Relaxed structures from a DFT study of N in place of O at the 180° domain wall on (100) in polar orthorhombic (Pca21) HfO2

They can include metastable forms and reference structures, such as a clean host or a free molecule. Learned potentials proposed many of the starting structures, and made any amorphous part.

The defect with the wall at one place (Hf64NO127, charge -1), relaxed in r2SCAN+rVV10:
192
Lattice="5.0433 5.0175 0 -5.0433 5.0175 0 0.0001 -0.3324 41.897" pbc="T T T"
O -1.274 3.877 0.117
O 3.769 3.877 0.117
O -3.837 6.071 0.491
O 1.206 6.071 0.491
Hf -0.193 2.42 1.144
Hf -0.193 7.438 1.144
Hf -2.677 4.744 1.475
Hf 2.366 4.744 1.475
O -1.021 5.839 2.091
O 4.023 5.839 2.091
O 1.082 3.4 2.494
O 1.082 8.418 2.494
O -1.442 3.421 2.725
O -1.442 8.439 2.725
O -3.466 5.788 3.192
O 1.578 5.788 3.192
Hf -0.2 4.798 3.765
Hf 4.843 4.798 3.765
Hf 2.332 2.433 4.098
Hf 2.332 7.45 4.098
O -0.906 1.461 4.646
O -0.906 6.478 4.647
O 1.075 3.82 5.127
O 1.075 8.837 5.127
O -1.452 3.824 5.325
O 3.591 3.824 5.325
O -3.422 6.487 5.836
O 1.621 6.487 5.836
Hf -0.192 2.476 6.388
Hf -0.192 7.494 6.387
Hf -2.708 4.804 6.722
Hf 2.335 4.804 6.722
O -0.89 5.796 7.234
O 4.153 5.796 7.234
O 1.074 3.449 7.758
O 1.074 8.467 7.758
O -1.446 3.45 7.936
O -1.446 8.468 7.937
O -3.404 5.808 8.458
O 1.64 5.808 8.458
Hf -0.193 4.831 9.005
Hf 4.851 4.831 9.005
Hf 2.332 2.492 9.344
Hf 2.332 7.509 9.344
O -0.878 1.521 9.842
O -0.879 6.538 9.842
O -3.968 3.876 10.375
O 1.075 3.876 10.376
O -1.45 3.872 10.548
O 3.592 3.872 10.548
O -3.407 6.544 11.075
O 1.636 6.543 11.074
Hf -0.189 2.522 11.625
Hf -0.188 7.539 11.625
Hf -2.708 4.852 11.965
Hf 2.334 4.85 11.963
O -0.883 0.82 12.452
O -0.881 5.837 12.453
O 1.073 3.489 12.993
O 1.074 8.507 12.991
O -1.445 3.498 13.167
O 3.597 3.497 13.166
O -3.402 5.853 13.684
O 1.641 5.851 13.685
Hf -0.19 4.872 14.248
Hf 4.852 4.875 14.244
Hf 2.329 2.538 14.585
Hf 2.333 7.551 14.582
O -0.88 1.563 15.069
O -0.885 6.577 15.072
O -3.965 3.92 15.597
O 1.078 3.922 15.605
O -1.448 3.907 15.793
O 3.595 3.913 15.787
O 1.624 1.563 16.293
O 1.624 6.579 16.292
Hf -0.187 2.561 16.875
Hf -0.186 7.585 16.865
Hf -2.71 4.898 17.2
Hf 2.342 4.908 17.212
O -0.909 0.885 17.696
O -0.898 5.895 17.698
O 1.076 3.543 18.218
O 1.08 8.557 18.197
O 3.603 3.537 18.425
O -1.444 3.558 18.441
O -3.439 5.925 18.876
O 1.598 5.92 18.896
Hf -0.176 4.933 19.487
Hf 4.88 4.889 19.523
Hf -2.73 2.592 19.843
Hf 2.321 2.555 19.81
O -0.939 1.548 20.391
O -0.96 6.575 20.355
O 1.071 3.917 20.827
N -3.96 3.937 20.867
O -1.393 3.947 21.085
O 3.553 3.934 21.063
O 1.537 1.543 21.485
O 1.476 6.463 21.472
Hf -0.148 2.578 22.082
Hf -0.127 7.648 22.054
Hf -2.744 4.881 22.39
Hf 2.324 4.905 22.419
O -1.334 1.271 23.079
O -1.318 6.287 23.081
O 1.25 3.448 23.457
O 1.258 8.435 23.509
O -1.247 3.719 23.693
O 3.8 3.745 23.686
O -3.757 5.908 24.059
O 1.326 5.894 24.1
Hf -2.326 2.257 24.698
Hf -2.321 7.258 24.654
Hf 0.146 4.573 25.025
Hf 0.16 9.581 25.037
O -1.515 5.67 25.677
O 3.552 5.676 25.684
O 1.439 3.231 26.068
O 1.445 8.246 26.099
O -1.081 3.252 26.308
O -1.08 8.259 26.297
O -4.102 5.613 26.789
O 0.931 5.611 26.793
Hf -2.324 4.631 27.317
Hf 2.715 4.626 27.302
Hf 0.188 2.264 27.642
Hf 0.188 7.284 27.649
O -1.616 6.306 28.241
O 3.422 6.304 28.237
O 1.443 3.646 28.709
O -3.6 3.651 28.719
O -1.073 3.658 28.909
O -1.075 8.679 28.905
O 0.893 1.305 29.43
O 0.894 6.323 29.433
Hf -2.335 2.303 29.934
Hf -2.336 7.323 29.934
Hf -4.859 4.633 30.269
Hf 0.184 4.633 30.268
O -1.632 5.632 30.829
O 3.412 5.631 30.83
O 1.444 3.286 31.341
O 1.445 8.302 31.344
O -1.08 3.279 31.524
O -1.08 8.296 31.523
O -4.163 5.638 32.049
O 0.879 5.637 32.051
Hf -2.335 4.664 32.553
Hf 2.708 4.664 32.553
Hf 0.188 2.323 32.892
Hf 0.188 7.34 32.892
O -1.641 6.362 33.441
O 3.403 6.362 33.441
O -3.602 3.703 33.958
O 1.441 3.702 33.957
O -1.078 3.705 34.14
O 3.965 3.705 34.139
O 0.888 1.356 34.661
O 0.889 6.374 34.661
Hf -2.34 2.35 35.176
Hf -2.339 7.367 35.175
Hf -4.856 4.678 35.51
Hf 0.188 4.678 35.509
O -1.623 5.686 36.061
O 3.42 5.686 36.061
O -3.595 3.33 36.57
O 1.448 3.331 36.57
O -1.079 3.335 36.771
O -1.079 8.352 36.771
O 0.903 0.677 37.249
O 0.903 5.694 37.249
Hf -2.336 4.721 37.8
Hf 2.707 4.721 37.799
Hf 0.196 2.356 38.132
Hf 0.196 7.374 38.132
O -1.581 1.366 38.705
O -1.581 6.383 38.705
O -3.605 3.733 39.171
O 1.438 3.733 39.171
O -1.086 3.754 39.403
O 3.958 3.754 39.403
O 1.018 1.315 39.806
O 1.017 6.332 39.806
Hf -2.369 2.41 40.422
Hf 2.674 2.41 40.422
Hf -4.854 4.734 40.753
Hf 0.189 4.734 40.753
O -1.21 1.083 41.406
O -1.21 6.101 41.406
O 1.271 3.277 41.779
O 1.271 8.294 41.779

The defect with the wall at one place (Hf64NO127, charge -1), relaxed in r2SCAN+rVV10:
192
Lattice="5.0433 5.0175 0 -5.0433 5.0175 0 0.0001 -0.3324 41.897" pbc="T T T"
O -1.276 3.876 0.115
O 3.768 3.876 0.115
O -3.837 6.062 0.503
O 1.206 6.062 0.503
Hf -0.213 2.393 1.141
Hf -0.213 7.411 1.141
Hf -2.693 4.707 1.48
Hf 2.351 4.707 1.48
O -1.026 5.795 2.09
O 4.017 5.795 2.09
O 1.074 3.341 2.496
O 1.074 8.358 2.496
O -1.457 3.367 2.721
O -1.457 8.385 2.721
O -3.476 5.718 3.2
O 1.567 5.718 3.2
Hf -0.206 4.72 3.766
Hf -0.206 9.738 3.766
Hf 2.327 2.358 4.099
Hf 2.327 7.376 4.099
O -0.917 1.374 4.647
O -0.917 6.392 4.647
O 1.064 3.725 5.13
O 1.064 8.742 5.13
O -1.457 3.729 5.326
O 3.587 3.729 5.326
O -3.423 6.385 5.837
O 1.62 6.385 5.837
Hf -0.202 2.358 6.389
Hf -0.202 7.376 6.389
Hf -2.717 4.693 6.722
Hf 2.326 4.693 6.722
O -0.89 5.668 7.236
O 4.153 5.668 7.235
O 1.072 3.315 7.759
O 1.071 8.332 7.759
O -1.455 3.316 7.935
O -1.455 8.333 7.935
O -3.412 5.665 8.461
O 1.631 5.665 8.461
Hf -0.194 4.672 9.006
Hf -0.194 9.689 9.006
Hf 2.33 2.34 9.345
Hf 2.331 7.358 9.346
O -0.884 1.358 9.841
O -0.884 6.375 9.841
O 1.07 3.704 10.379
O 1.07 8.721 10.379
O -1.45 3.7 10.549
O 3.593 3.699 10.548
O -3.402 6.364 11.076
O 1.642 6.363 11.076
Hf -0.193 2.325 11.625
Hf -0.193 7.342 11.625
Hf -2.711 4.662 11.966
Hf 2.33 4.661 11.964
O -0.875 5.631 12.454
O 4.165 5.632 12.453
O 1.075 3.277 12.994
O 1.075 8.295 12.991
O -1.45 3.285 13.164
O -1.451 8.301 13.163
O -3.405 5.632 13.689
O 1.639 5.63 13.689
Hf -0.186 4.634 14.249
Hf -0.187 9.654 14.244
Hf 2.334 2.309 14.587
Hf 2.337 7.321 14.584
O -0.876 1.324 15.064
O -0.883 6.337 15.069
O 1.077 3.672 15.611
O 1.077 8.687 15.601
O -1.444 3.658 15.787
O 3.6 3.663 15.784
O -3.403 6.325 16.299
O 1.642 6.322 16.298
Hf -0.188 2.283 16.87
Hf -0.186 7.308 16.861
Hf -2.704 4.63 17.2
Hf 2.346 4.64 17.216
O -0.875 5.601 17.689
O 4.155 5.608 17.684
O 1.086 3.244 18.223
O 1.091 8.263 18.194
O -1.44 3.259 18.419
O -1.436 8.253 18.412
O -3.411 5.612 18.903
O 1.616 5.606 18.921
Hf -0.171 4.596 19.479
Hf -0.146 9.574 19.518
Hf 2.337 2.259 19.808
Hf 2.331 7.309 19.839
O -0.875 1.243 20.349
O -0.914 6.26 20.331
O 1.074 3.602 20.841
N 1.085 8.627 20.877
O 3.564 3.599 21.047
O -1.393 3.595 21.063
O 1.622 6.208 21.529
O -3.385 6.291 21.551
Hf -0.155 7.275 22.047
Hf -0.169 2.193 22.078
Hf -2.736 4.542 22.385
Hf 2.323 4.564 22.422
O -0.902 5.559 22.989
O 4.108 5.556 22.998
O 1.08 3.195 23.464
O 1.082 8.183 23.519
O -1.438 3.161 23.684
O -1.437 8.196 23.693
O -3.543 5.612 24.098
O 1.54 5.595 24.126
Hf -0.165 4.544 24.662
Hf -0.155 9.541 24.696
Hf 2.327 2.201 25.017
Hf 2.332 7.227 25.035
O -1.312 5.857 25.708
O 3.747 5.858 25.72
O -3.793 3.671 26.094
O 1.248 3.66 26.071
O -1.253 3.393 26.302
O -1.25 8.404 26.307
O 1.322 1.208 26.695
O 1.315 6.226 26.698
Hf -2.329 4.856 27.306
Hf 2.708 4.852 27.302
Hf 0.147 2.534 27.632
Hf 0.151 7.555 27.646
O -1.506 1.431 28.295
O -1.499 6.449 28.298
O -3.606 3.877 28.696
O 1.434 3.874 28.686
O -1.083 3.857 28.916
O 3.957 3.859 28.919
O 0.936 1.493 29.395
O 0.938 6.511 29.4
Hf -2.327 2.479 29.928
Hf 2.712 2.478 29.927
Hf -4.859 4.845 30.262
Hf 0.183 4.844 30.26
O -1.619 5.824 30.851
O 3.426 5.825 30.853
O -3.603 3.463 31.324
O 1.44 3.465 31.321
O -1.078 3.455 31.522
O -1.079 8.471 31.523
O 0.896 0.793 32.037
O 0.894 5.809 32.038
Hf -2.337 4.811 32.553
Hf 2.706 4.811 32.552
Hf 0.182 2.48 32.885
Hf 0.182 7.497 32.885
O -1.63 1.481 33.444
O -1.63 6.498 33.444
O -3.602 3.832 33.952
O 1.441 3.832 33.95
O -1.084 3.835 34.14
O 3.959 3.836 34.14
O 0.886 1.478 34.654
O 0.887 6.495 34.654
Hf -2.336 2.457 35.174
Hf 2.707 2.457 35.174
Hf -4.853 4.794 35.506
Hf 0.19 4.794 35.506
O -1.627 5.786 36.062
O 3.416 5.786 36.062
O -3.599 3.425 36.566
O 1.445 3.425 36.566
O -1.076 3.427 36.767
O -1.076 8.444 36.767
O 0.909 0.762 37.246
O 0.908 5.779 37.247
Hf -2.338 4.793 37.797
Hf 2.705 4.793 37.797
Hf 0.194 2.431 38.13
Hf 0.194 7.448 38.13
O -1.577 1.432 38.697
O -1.577 6.45 38.697
O -3.598 3.783 39.173
O 1.445 3.783 39.173
O -1.086 3.811 39.401
O 3.957 3.811 39.401
O 1.015 1.355 39.805
O 1.015 6.373 39.805
Hf -2.362 2.444 40.417
Hf 2.681 2.444 40.417
Hf -4.842 4.758 40.755
Hf 0.201 4.758 40.755
O -1.217 1.089 41.393
O -1.217 6.107 41.393
O 1.264 3.275 41.781
O 1.264 8.292 41.781

The defect with the wall at one place (Hf64NO127, charge -1), relaxed in r2SCAN+rVV10:
192
Lattice="5.0433 5.0175 0 -5.0433 5.0175 0 0.0001 -0.3324 41.897" pbc="T T T"
O -1.28 3.882 0.118
O 3.763 3.882 0.118
O -3.841 6.077 0.49
O 1.202 6.077 0.49
Hf -0.198 2.425 1.144
Hf -0.198 7.443 1.144
Hf -2.683 4.75 1.475
Hf 2.361 4.75 1.475
O -1.025 5.843 2.091
O 4.018 5.843 2.091
O 1.078 3.405 2.494
O 1.078 8.422 2.494
O -1.446 3.425 2.725
O -1.446 8.443 2.725
O -3.47 5.792 3.192
O 1.574 5.792 3.192
Hf -0.204 4.801 3.765
Hf 4.84 4.801 3.765
Hf 2.329 2.436 4.098
Hf 2.329 7.454 4.098
O -0.909 1.464 4.647
O -0.909 6.481 4.647
O 1.073 3.823 5.127
O 1.073 8.84 5.127
O -1.454 3.827 5.325
O 3.589 3.827 5.325
O -3.424 6.489 5.836
O 1.619 6.489 5.836
Hf -0.194 2.478 6.388
Hf -0.193 7.496 6.387
Hf -2.709 4.807 6.721
Hf 2.334 4.807 6.722
O -0.89 5.797 7.234
O 4.153 5.797 7.234
O 1.074 3.45 7.759
O 1.074 8.468 7.758
O -1.446 3.451 7.936
O -1.446 8.469 7.936
O -3.403 5.809 8.458
O 1.64 5.809 8.458
Hf -0.192 4.831 9.005
Hf 4.851 4.831 9.005
Hf 2.332 2.492 9.344
Hf 2.332 7.51 9.344
O -0.876 1.522 9.841
O -0.877 6.54 9.841
O -3.967 3.877 10.376
O 1.076 3.877 10.377
O -1.449 3.873 10.546
O 3.594 3.872 10.546
O -3.403 6.544 11.076
O 1.64 6.544 11.075
Hf -0.187 2.521 11.624
Hf -0.187 7.538 11.624
Hf 2.337 4.85 11.963
Hf -2.705 4.851 11.965
O -0.878 0.817 12.45
O -0.875 5.833 12.452
O 1.075 3.487 12.995
O 1.076 8.505 12.992
O -1.443 3.495 13.163
O 3.6 3.494 13.162
O -3.395 5.85 13.687
O 1.648 5.847 13.688
Hf -0.186 4.869 14.247
Hf 4.856 4.871 14.242
Hf 2.334 2.537 14.585
Hf 2.338 7.549 14.582
O -0.868 1.566 15.063
O -0.874 6.579 15.067
O -3.961 3.918 15.598
O 1.082 3.921 15.609
O -1.445 3.908 15.782
O 3.599 3.913 15.78
O 1.64 1.565 16.301
O 1.642 6.581 16.3
Hf -0.182 2.557 16.869
Hf -0.18 7.582 16.86
Hf -2.699 4.894 17.197
Hf 2.352 4.905 17.215
O -0.882 0.865 17.679
O -0.871 5.877 17.682
O 1.084 3.53 18.226
O 1.089 8.55 18.196
O -1.437 3.544 18.412
O 3.611 3.522 18.408
O -3.391 5.905 18.904
O 1.631 5.898 18.925
Hf -0.173 4.91 19.472
Hf 4.894 4.872 19.514
Hf -2.711 2.597 19.838
Hf 2.339 2.561 19.809
O -0.852 1.577 20.337
O -0.894 6.591 20.32
O 1.082 3.936 20.843
N -3.949 3.941 20.873
O -1.394 3.932 21.042
O 3.565 3.935 21.031
O 1.672 1.619 21.574
O 1.644 6.558 21.553
Hf -0.15 7.637 22.045
Hf -0.167 2.559 22.071
Hf -2.727 4.874 22.379
Hf 2.331 4.894 22.416
O -0.891 0.883 22.964
O -0.855 5.901 22.953
O 1.072 3.551 23.477
O 1.072 8.545 23.527
O -1.447 3.541 23.666
O 3.601 3.555 23.678
O -3.431 5.913 24.153
O 1.643 5.902 24.179
Hf 4.857 4.938 24.691
Hf -0.193 4.956 24.66
Hf -2.72 2.584 25.029
Hf 2.322 2.575 25.016
O -0.935 1.583 25.622
O -0.943 6.603 25.622
O -3.966 3.963 26.1
O 1.077 3.953 26.077
O -1.443 3.976 26.307
O 3.602 3.975 26.312
O 1.513 1.543 26.725
O 1.505 6.562 26.73
Hf -0.157 2.628 27.302
Hf -0.162 7.643 27.311
Hf -2.716 4.948 27.641
Hf 2.325 4.95 27.635
O -1.313 1.3 28.324
O -1.311 6.315 28.331
O 1.246 3.495 28.689
O 1.246 8.511 28.696
O -1.253 3.765 28.923
O 3.789 3.765 28.925
O -3.731 5.953 29.308
O 1.314 5.951 29.309
Hf -2.336 2.303 29.925
Hf -2.338 7.322 29.927
Hf 0.144 4.628 30.258
Hf 0.145 9.644 30.26
O -1.505 5.732 30.913
O 3.54 5.732 30.913
O 1.429 3.287 31.301
O 1.43 8.304 31.303
O -1.091 3.307 31.537
O -1.091 8.325 31.538
O -4.106 5.672 32.008
O 0.936 5.672 32.008
Hf -2.334 4.684 32.55
Hf 2.708 4.686 32.55
Hf 0.178 2.316 32.88
Hf 0.179 7.334 32.881
O -1.618 6.353 33.472
O 3.425 6.353 33.471
O -3.611 3.7 33.933
O 1.432 3.699 33.932
O -1.086 3.707 34.145
O 3.956 3.707 34.146
O 0.899 1.35 34.644
O 0.899 6.368 34.644
Hf -2.345 2.357 35.177
Hf -2.345 7.375 35.177
Hf -4.865 4.687 35.503
Hf 0.178 4.687 35.503
O -1.62 5.699 36.071
O 3.423 5.699 36.071
O -3.607 3.342 36.56
O 1.436 3.342 36.56
O -1.09 3.344 36.774
O -1.09 8.361 36.774
O 0.902 0.69 37.242
O 0.902 5.707 37.242
Hf -2.344 4.731 37.8
Hf 2.7 4.731 37.799
Hf 0.188 2.362 38.129
Hf 0.188 7.38 38.129
O -1.584 1.371 38.708
O -1.584 6.388 38.708
O -3.614 3.737 39.166
O 1.429 3.737 39.166
O -1.094 3.76 39.404
O 3.949 3.76 39.404
O 1.013 1.318 39.803
O 1.013 6.336 39.803
Hf -2.376 2.415 40.422
Hf 2.667 2.415 40.422
Hf -4.861 4.74 40.752
Hf 0.182 4.74 40.752
O -1.215 1.089 41.406
O -1.215 6.106 41.406
O 1.264 3.283 41.777
O 1.264 8.3 41.777
